Relaxed surfaces of MgSnO3 (R3c)

Miller indices refer to the conventional cell with roughly a = 5.2 Å, c = 14.1 Å. A slab's termination, or an adsorbate's site, needn't be the most stable one. Unless it was free, the lattice is the bulk crystal's, which may come from another functional.

A (11-20) slab (6 Mg, 18 O and 6 Sn atoms), relaxed in r2SCAN:
30
Lattice="5.5722 0 0 0.6476 7.6204 0 0 0 21.6473" pbc="T T F"
O 1.23 0.843 7.185
O 3.769 5.774 7.448
O 5.149 3.51 7.51
Mg 3.298 7.562 8.129
Sn 5.431 1.665 8.227
Mg 3.208 3.918 8.151
Sn 5.511 5.405 8.302
O 3.377 1.966 8.861
O 5.464 7.35 8.921
O 1.635 4.711 9.164
O 4.415 4.644 9.907
O 0.602 1.988 10.091
O 2.705 7.308 10.091
Sn 2.55 1.632 10.74
Mg 0.072 0.02 10.761
Mg 0.396 3.83 10.886
Sn 2.873 5.442 10.907
O 2.382 3.498 11.556
O 0.926 5.799 11.556
O 4.091 0.834 11.74
O 1.311 0.9 12.483
O 5.14 3.54 12.726
O 3.701 5.776 12.786
Sn 5.188 1.595 13.345
Sn 5.755 5.475 13.42
Mg 2.885 0.108 13.496
Mg 2.974 3.752 13.518
O 5.473 7.321 14.138
O 3.445 1.964 14.199
O 1.554 4.653 14.462

A (11-20) slab with H added as an adsorbate (1 H, 6 Mg, 18 O and 6 Sn atoms, net moment 1 μB), relaxed in r2SCAN with the first 17 atoms held:
31
Lattice="5.5722 0 0 0.6476 7.6204 0 0 0 21.6473" pbc="T T F"
O 1.23 0.843 5.935
O 3.769 5.774 6.198
O 5.149 3.51 6.26
Mg 3.208 3.918 6.901
Mg 3.298 7.562 6.879
Sn 5.431 1.665 6.977
Sn 5.511 5.405 7.052
O 3.377 1.966 7.611
O 5.464 7.35 7.671
O 1.635 4.711 7.914
O 4.415 4.644 8.657
O 0.602 1.988 8.841
O 2.705 7.308 8.841
Mg 0.072 0.02 9.511
Sn 2.55 1.632 9.49
Mg 0.396 3.83 9.636
Sn 2.873 5.442 9.657
O 2.366 3.512 10.304
O 0.911 5.791 10.316
O 4.119 0.885 10.554
O 1.318 0.846 11.15
O 5.132 3.624 11.54
O 3.607 5.791 11.535
Sn 5.657 5.502 12.102
Mg 2.918 0.187 12.159
Mg 3.092 3.689 12.157
Sn 5.331 1.59 12.358
O 3.421 1.965 12.975
O 5.403 7.205 12.995
O 1.64 4.67 13.21
H 1.303 4.158 13.955

A (11-20) slab (6 Mg, 18 O and 6 Sn atoms), relaxed in HSE06+D4 with the first 17 atoms held:
30
Lattice="5.5722 0 0 0.6476 7.6204 0 0 0 21.6473" pbc="T T F"
O 1.23 0.843 5.935
O 3.769 5.774 6.198
O 5.149 3.51 6.26
Mg 3.208 3.918 6.901
Mg 3.298 7.562 6.879
Sn 5.431 1.665 6.977
Sn 5.511 5.405 7.052
O 3.377 1.966 7.611
O 5.464 7.35 7.671
O 1.635 4.711 7.914
O 4.415 4.644 8.657
O 0.602 1.988 8.841
O 2.705 7.308 8.841
Mg 0.072 0.02 9.511
Sn 2.55 1.632 9.49
Mg 0.396 3.83 9.636
Sn 2.873 5.442 9.657
O 2.388 3.497 10.291
O 0.934 5.801 10.295
O 4.093 0.841 10.467
O 1.317 0.915 11.226
O 5.156 3.54 11.462
O 3.711 5.779 11.512
Sn 5.185 1.601 12.055
Sn 5.753 5.482 12.141
Mg 2.895 0.112 12.218
Mg 2.958 3.743 12.249
O 5.475 7.325 12.839
O 3.457 1.965 12.914
O 1.551 4.666 13.173

A (11-20) slab with H added as an adsorbate (1 H, 6 Mg, 18 O and 6 Sn atoms, net moment 1 μB), relaxed in HSE06+D4 with the first 17 atoms held:
31
Lattice="5.5722 0 0 0.6476 7.6204 0 0 0 21.6473" pbc="T T F"
O 1.23 0.843 5.935
O 3.769 5.774 6.198
O 5.149 3.51 6.26
Mg 3.208 3.918 6.901
Mg 3.298 7.562 6.879
Sn 5.431 1.665 6.977
Sn 5.511 5.405 7.052
O 3.377 1.966 7.611
O 5.464 7.35 7.671
O 1.635 4.711 7.914
O 4.415 4.644 8.657
O 0.602 1.988 8.841
O 2.705 7.308 8.841
Mg 0.072 0.02 9.511
Sn 2.55 1.632 9.49
Mg 0.396 3.83 9.636
Sn 2.873 5.442 9.657
O 2.369 3.512 10.29
O 0.917 5.793 10.305
O 4.121 0.891 10.536
O 1.324 0.851 11.138
O 5.131 3.634 11.527
O 3.613 5.795 11.512
Mg 2.924 0.188 12.135
Mg 3.09 3.68 12.135
Sn 5.653 5.504 12.071
Sn 5.328 1.589 12.324
O 3.428 1.963 12.945
O 5.402 7.202 12.956
O 1.635 4.676 13.17
H 1.315 4.189 13.933
